Relaxed structures: Pm-3m LaPd3(110) on Ama2 Sr2GeSe4(010)

3 cells of LaPd3(110) on 1 of Sr2GeSe4(010), with [1-11] along [001]; the film is strained by +2.7% and +0.4% in the plane and −1.1% along its normal. The learned potential PET-MAD placed the film on the substrate, for up to three pairs of terminations. DFT then relaxed up to 6 Å on each side of the interface, with the rest of the substrate held and the rest of the film rigid, and the same atoms of each slab alone.

The interface (8 Ge, 12 La, 36 Pd, 32 Se and 16 Sr atoms), relaxed in r2SCAN+rVV10:
104
Lattice="7.4389 0 0 0 10.2944 0 0 0 44.8" pbc="T T F"
Sr 0.286 0.104 6.74
Se 1.189 7.544 6.815
Se 5.981 2.559 6.857
Sr 3.903 7.481 8.257
Se 2.708 0.74 8.402
Se 2.924 4.494 8.355
Ge 4.27 2.562 8.451
Ge 0.185 7.567 8.973
Se 6.202 9.454 9.075
Se 6.27 5.707 9.224
Sr 0.462 3.074 9.388
Se 5.234 2.413 10.62
Se 1.916 7.646 10.621
Sr 3.89 5.057 11.429
Sr 3.647 10.262 11.388
Se 1.979 2.574 12.124
Se 5.119 7.721 12.186
Sr 0.406 7.721 13.404
Se 6.375 0.625 13.688
Se 6.375 4.522 13.688
Ge 0.275 2.574 13.771
Ge 3.994 7.721 14.284
Se 2.655 5.773 14.367
Se 2.655 9.669 14.367
Sr 4.126 2.574 14.651
Se 1.399 2.574 15.869
Se 5.699 7.721 15.931
Sr 0.002 0 16.667
Sr 0.002 5.147 16.667
Se 5.699 2.574 17.404
Se 1.399 7.721 17.466
Sr 4.126 7.721 18.683
Se 2.655 0.625 18.968
Se 2.655 4.522 18.968
Ge 3.994 2.574 19.051
Se 6.375 5.773 19.647
Ge 0.275 7.721 19.563
Se 6.375 9.669 19.647
Sr 0.406 2.574 19.931
Se 5.119 2.574 21.148
Se 1.979 7.721 21.211
Sr 4.027 10.142 21.697
Sr 3.358 4.908 22.137
Se 5.113 7.454 22.737
Se 1.912 1.364 23.083
Se 0.252 4.611 23.162
Sr 0.348 8.933 23.618
Se 5.759 0.861 24.029
Ge 0.089 2.459 24.13
Ge 4.608 7.214 25.044
Se 4.104 4.84 25.337
Se 2.744 8.605 25.914
Sr 3.598 1.693 25.97
Sr 1.142 5.391 26.12
Se 6.563 7.857 26.238
Se 0.389 2.206 26.592
Pd 6.168 0.879 27.901
Pd 4.13 4.556 27.868
Pd 1.427 7.956 28
Pd 3.895 9.679 27.963
Pd 6.595 6.386 28.234
Pd 1.914 3.118 28.261
La 1.405 0.275 29.226
La 6.467 3.589 29.202
Pd 4.027 1.859 29.338
La 3.969 7.088 29.27
Pd 1.457 5.481 29.446
Pd 6.404 8.876 29.392
Pd 3.906 4.461 30.68
Pd 6.433 1.09 30.788
Pd 1.461 7.987 30.803
Pd 3.906 9.645 30.789
Pd 1.394 2.754 30.893
Pd 6.337 6.132 30.893
Pd 1.451 0.21 32.219
La 3.933 1.929 32.236
Pd 6.391 3.617 32.218
Pd 3.915 7.066 32.225
La 1.447 5.367 32.264
La 6.405 8.78 32.251
Pd 6.404 1.063 33.703
Pd 1.452 2.788 33.708
Pd 3.925 4.495 33.703
Pd 6.411 6.219 33.708
Pd 1.445 7.926 33.703
Pd 3.931 9.651 33.708
La 1.441 0.21 35.126
La 6.4 3.642 35.126
La 3.921 7.073 35.126
Pd 3.924 1.923 35.232
Pd 1.444 5.355 35.232
Pd 6.404 8.786 35.232
Pd 6.357 1.03 36.698
Pd 1.494 2.819 36.701
Pd 3.877 4.461 36.698
Pd 6.453 6.25 36.701
Pd 1.398 7.893 36.698
Pd 3.973 9.682 36.701
Pd 1.444 0.211 37.883
Pd 6.403 3.642 37.883
Pd 3.924 7.074 37.883
La 3.926 1.922 38.086
La 1.446 5.354 38.086
La 6.405 8.785 38.086

The strained slab of Pm-3m LaPd3(110) alone (12 La and 36 Pd atoms), relaxed in r2SCAN+rVV10:
48
Lattice="7.4389 0 0 0 10.2944 0 0 0 23.04" pbc="T T F"
Pd 6.308 1 6.537
Pd 1.554 2.854 6.538
Pd 3.828 4.431 6.537
Pd 6.513 6.286 6.538
Pd 1.349 7.863 6.537
Pd 4.033 9.717 6.538
La 1.45 0.212 7.587
La 6.41 3.644 7.587
La 3.93 7.075 7.587
Pd 3.931 1.927 7.774
Pd 1.451 5.358 7.774
Pd 6.411 8.79 7.774
Pd 6.444 1.1 9.252
Pd 1.416 2.757 9.253
Pd 3.965 4.532 9.252
Pd 6.375 6.189 9.253
Pd 1.485 7.963 9.252
Pd 3.896 9.62 9.253
Pd 1.451 0.213 10.637
La 3.929 1.929 10.626
Pd 6.41 3.645 10.637
La 1.45 5.36 10.626
Pd 3.93 7.076 10.637
La 6.409 8.791 10.626
Pd 6.407 1.067 12.103
Pd 1.454 2.792 12.108
Pd 3.928 4.499 12.103
Pd 6.414 6.224 12.108
Pd 1.448 7.93 12.103
Pd 3.934 9.655 12.108
La 1.444 0.215 13.527
La 6.403 3.646 13.527
La 3.924 7.077 13.527
Pd 3.927 1.928 13.633
Pd 1.447 5.359 13.633
Pd 6.407 8.79 13.633
Pd 6.36 1.034 15.098
Pd 1.496 2.823 15.102
Pd 3.88 4.466 15.098
Pd 6.456 6.254 15.102
Pd 1.401 7.897 15.098
Pd 3.976 9.686 15.102
Pd 1.447 0.215 16.283
Pd 6.406 3.647 16.283
Pd 3.926 7.078 16.283
La 3.929 1.926 16.486
La 1.449 5.358 16.486
La 6.408 8.789 16.486

The interface (8 Ge, 12 La, 36 Pd, 32 Se and 16 Sr atoms), relaxed in r2SCAN+rVV10:
104
Lattice="7.4389 0 0 0 10.2944 0 0 0 44.8" pbc="T T F"
Sr 0.286 0.104 6.508
Se 5.981 2.559 6.625
Se 1.189 7.544 6.583
Sr 3.903 7.481 8.024
Se 2.924 4.494 8.122
Se 2.708 0.74 8.17
Ge 4.27 2.562 8.219
Ge 0.185 7.567 8.741
Se 6.202 9.454 8.842
Se 6.27 5.707 8.991
Sr 0.462 3.074 9.155
Se 5.234 2.413 10.387
Se 1.916 7.646 10.388
Sr 3.89 5.057 11.196
Sr 3.647 10.262 11.155
Se 1.979 2.574 11.892
Se 5.119 7.721 11.954
Sr 0.406 7.721 13.171
Se 6.375 0.625 13.456
Ge 0.275 2.574 13.539
Se 6.375 4.522 13.456
Se 2.655 5.773 14.135
Ge 3.994 7.721 14.051
Se 2.655 9.669 14.135
Sr 4.126 2.574 14.419
Se 1.399 2.574 15.636
Se 5.699 7.721 15.698
Sr 0.002 0 16.435
Sr 0.002 5.147 16.435
Se 5.699 2.574 17.171
Se 1.399 7.721 17.234
Sr 4.126 7.721 18.451
Se 2.655 0.625 18.735
Se 2.655 4.522 18.735
Ge 3.994 2.574 18.819
Ge 0.275 7.721 19.331
Se 6.375 5.773 19.414
Se 6.375 9.669 19.414
Sr 0.406 2.574 19.699
Se 5.119 2.574 20.916
Se 1.979 7.721 20.978
Sr 3.983 5.259 21.594
Sr 3.825 10.212 21.732
Se 2.297 2.692 22.625
Se 4.626 7.663 23.102
Sr 0.02 8.259 23.32
Se 6.419 0.714 23.477
Se 6.543 4.65 23.553
Ge 0.284 2.632 23.863
Se 2.474 10.079 24.801
Sr 4.426 2.271 25.043
Sr 1.124 5.441 25.707
Se 4.061 4.907 26.327
Ge 3.171 8.417 26.32
Se 0.452 2.583 26.38
Se 7.098 7.984 26.37
Pd 2.376 1.025 27.105
Pd 5.951 3.637 27.667
Pd 1.648 7.433 27.972
La 0.053 10.237 28.347
La 5.209 6.741 28.382
Pd 3.537 9.379 28.467
La 2.696 3.543 28.621
Pd 4.894 1.41 28.708
Pd 0.32 5.19 28.855
Pd 0.032 2.555 29.992
Pd 2.44 0.996 30.088
Pd 2.734 6.02 30.142
Pd 5.099 4.312 30.181
Pd 0.182 7.674 30.224
Pd 5.45 9.286 30.26
La 2.698 8.604 31.443
Pd 0.25 0.03 31.493
Pd 5.138 6.818 31.509
La 5.133 1.678 31.557
Pd 2.662 3.423 31.556
La 0.197 5.101 31.657
Pd 2.682 0.84 33.016
Pd 0.202 2.556 33.016
Pd 5.162 4.272 33.016
Pd 2.682 5.987 33.016
Pd 0.202 7.703 33.016
Pd 5.162 9.419 33.016
La 2.686 3.41 34.444
La 5.166 6.841 34.444
La 0.207 10.273 34.444
Pd 5.142 1.713 34.523
Pd 0.183 5.144 34.523
Pd 2.663 8.576 34.523
Pd 0.132 2.601 35.843
Pd 2.611 6.033 35.843
Pd 5.091 9.464 35.843
Pd 2.736 0.797 35.988
Pd 5.216 4.229 35.988
Pd 0.257 7.66 35.988
Pd 2.788 3.35 37.218
Pd 5.268 6.782 37.218
Pd 0.309 10.213 37.218
La 5.215 1.678 37.546
La 0.256 5.11 37.546
La 2.736 8.541 37.546
Pd 0.671 2.272 38.441
Pd 3.15 5.703 38.441
Pd 5.63 9.134 38.441

The strained slab of Pm-3m LaPd3(110) alone (12 La and 36 Pd atoms), relaxed in r2SCAN+rVV10:
48
Lattice="7.4389 0 0 0 10.2944 0 0 0 25.6" pbc="T T F"
Pd 2.769 1.152 7.236
Pd 5.752 3.64 7.696
Pd 1.834 7.318 8.091
La 2.696 3.594 8.342
Pd 3.599 9.223 8.401
La 0.329 10.211 8.425
La 5.185 6.796 8.489
Pd 5.136 1.274 8.65
Pd 0.244 5.184 8.688
Pd 0.178 2.539 9.837
Pd 2.593 0.989 10.001
Pd 5.125 4.327 10.13
Pd 2.797 5.873 10.091
Pd 0.187 7.659 10.114
Pd 5.509 9.299 10.187
La 2.753 8.573 11.344
Pd 0.335 0.031 11.411
Pd 2.686 3.387 11.416
La 5.197 1.689 11.463
La 0.255 5.079 11.539
Pd 5.194 6.814 11.456
Pd 2.728 0.826 12.931
Pd 0.248 2.542 12.931
Pd 5.207 4.257 12.931
Pd 2.728 5.973 12.931
Pd 0.248 7.689 12.931
Pd 5.207 9.404 12.931
Pd 5.188 1.698 14.438
La 2.732 3.395 14.359
Pd 0.229 5.13 14.438
La 5.212 6.827 14.359
Pd 2.708 8.561 14.438
La 0.252 10.258 14.359
Pd 0.177 2.587 15.757
Pd 2.657 6.018 15.757
Pd 5.137 9.45 15.757
Pd 2.782 0.783 15.903
Pd 5.261 4.214 15.903
Pd 0.302 7.646 15.903
Pd 2.834 3.336 17.133
Pd 5.314 6.767 17.133
Pd 0.354 10.199 17.133
La 5.261 1.664 17.461
La 0.302 5.095 17.461
La 2.781 8.527 17.461
Pd 0.716 2.257 18.356
Pd 3.196 5.688 18.356
Pd 5.675 9.12 18.356

The interface (8 Ge, 12 La, 36 Pd, 32 Se and 16 Sr atoms), relaxed in r2SCAN+rVV10:
104
Lattice="7.4389 0 0 0 10.2944 0 0 0 44.8" pbc="T T F"
Sr 0.286 0.104 6.645
Se 1.189 7.544 6.719
Se 5.981 2.559 6.761
Sr 3.903 7.481 8.161
Se 2.708 0.74 8.306
Se 2.924 4.494 8.259
Ge 4.27 2.562 8.355
Ge 0.185 7.567 8.877
Se 6.202 9.454 8.979
Se 6.27 5.707 9.128
Sr 0.462 3.074 9.292
Se 5.234 2.413 10.524
Se 1.916 7.646 10.525
Sr 3.89 5.057 11.333
Sr 3.647 10.262 11.292
Se 1.979 2.574 12.028
Se 5.119 7.721 12.09
Sr 0.406 7.721 13.308
Se 6.375 0.625 13.592
Se 6.375 4.522 13.592
Ge 0.275 2.574 13.676
Ge 3.994 7.721 14.188
Se 2.655 5.773 14.271
Se 2.655 9.669 14.271
Sr 4.126 2.574 14.555
Se 1.399 2.574 15.773
Se 5.699 7.721 15.835
Sr 0.002 0 16.572
Sr 0.002 5.147 16.572
Se 5.699 2.574 17.308
Se 1.399 7.721 17.37
Sr 4.126 7.721 18.587
Se 2.655 0.625 18.872
Se 2.655 4.522 18.872
Ge 3.994 2.574 18.955
Ge 0.275 7.721 19.467
Se 6.375 5.773 19.551
Se 6.375 9.669 19.551
Sr 0.406 2.574 19.835
Se 5.119 2.574 21.052
Se 1.979 7.721 21.115
Sr 3.671 5.104 21.898
Sr 3.783 10.281 21.884
Se 5.229 7.737 22.582
Se 1.835 2.388 22.654
Se 6.449 4.891 23.392
Ge 7.298 2.779 23.91
Sr 0.529 7.634 24.01
Se 5.875 0.964 24.338
Ge 4.471 7.543 24.838
Se 2.807 5.62 24.991
Se 2.837 9.333 25.074
Sr 3.224 1.931 25.563
Se 0.594 3.137 26.161
Sr 5.575 4.982 26.377
Se 7.218 8.811 27.113
La 4.187 8.434 27.955
La 6.684 1.388 28.104
La 1.863 5.001 28.087
Pd 4.172 3.075 28.332
Pd 1.776 10.015 28.265
Pd 6.917 6.679 28.35
Pd 4.184 0.548 29.543
Pd 4.323 5.789 29.469
Pd 1.72 2.314 29.559
Pd 6.768 4.063 29.573
Pd 1.932 7.4 29.703
Pd 6.657 9.198 29.723
Pd 6.689 1.478 31.011
Pd 1.77 4.865 31.03
Pd 4.259 8.321 31.01
La 4.233 3.201 31.145
La 6.715 6.578 31.189
La 1.766 10.051 31.155
Pd 4.263 0.587 32.496
Pd 1.733 2.33 32.505
Pd 6.731 4.002 32.518
Pd 4.202 5.764 32.503
Pd 1.776 7.455 32.543
Pd 6.698 9.191 32.52
La 6.713 1.456 34.049
Pd 4.233 3.173 33.992
La 1.754 4.888 34.049
Pd 6.713 6.605 33.992
La 4.233 8.319 34.049
Pd 1.753 10.036 33.992
Pd 4.181 0.635 35.372
Pd 1.81 2.279 35.37
Pd 6.66 4.066 35.372
Pd 4.29 5.711 35.37
Pd 1.701 7.498 35.372
Pd 6.77 9.142 35.37
Pd 6.713 1.458 36.894
Pd 1.754 4.89 36.894
Pd 4.233 8.321 36.894
La 4.23 3.171 37.075
La 6.71 6.603 37.075
La 1.751 10.034 37.075
Pd 4.326 0.53 38.096
Pd 1.658 2.384 38.092
Pd 6.805 3.962 38.096
Pd 4.138 5.815 38.092
Pd 1.846 7.393 38.096
Pd 6.618 9.246 38.092

The strained slab of Pm-3m LaPd3(110) alone (12 La and 36 Pd atoms), relaxed in r2SCAN+rVV10:
48
Lattice="7.4389 0 0 0 10.2944 0 0 0 23.04" pbc="T T F"
La 6.715 1.442 6.594
La 1.756 4.873 6.594
La 4.236 8.305 6.594
Pd 4.234 3.156 6.745
Pd 6.714 6.588 6.745
Pd 1.755 10.019 6.745
Pd 4.26 0.562 7.926
Pd 1.731 2.319 7.926
Pd 6.739 3.994 7.926
Pd 4.211 5.751 7.926
Pd 1.78 7.425 7.926
Pd 6.69 9.182 7.926
Pd 6.715 1.441 9.415
Pd 1.756 4.872 9.415
Pd 4.235 8.304 9.415
La 4.236 3.156 9.526
La 6.715 6.588 9.526
La 1.756 10.019 9.526
Pd 4.254 0.565 10.897
Pd 1.738 2.317 10.895
Pd 6.734 3.996 10.897
Pd 4.217 5.749 10.895
Pd 1.775 7.428 10.897
Pd 6.697 9.18 10.895
La 6.716 1.44 12.431
Pd 4.236 3.158 12.375
La 1.757 4.872 12.431
Pd 6.715 6.589 12.375
La 4.236 8.303 12.431
Pd 1.756 10.021 12.375
Pd 4.184 0.619 13.755
Pd 1.813 2.264 13.752
Pd 6.663 4.051 13.755
Pd 4.293 5.695 13.752
Pd 1.704 7.482 13.755
Pd 6.772 9.127 13.752
Pd 6.716 1.443 15.277
Pd 1.757 4.874 15.277
Pd 4.236 8.306 15.277
La 4.233 3.156 15.458
La 6.713 6.587 15.458
La 1.753 10.019 15.458
Pd 4.329 0.515 16.479
Pd 1.661 2.368 16.475
Pd 6.808 3.946 16.479
Pd 4.141 5.799 16.475
Pd 1.849 7.378 16.479
Pd 6.62 9.231 16.475
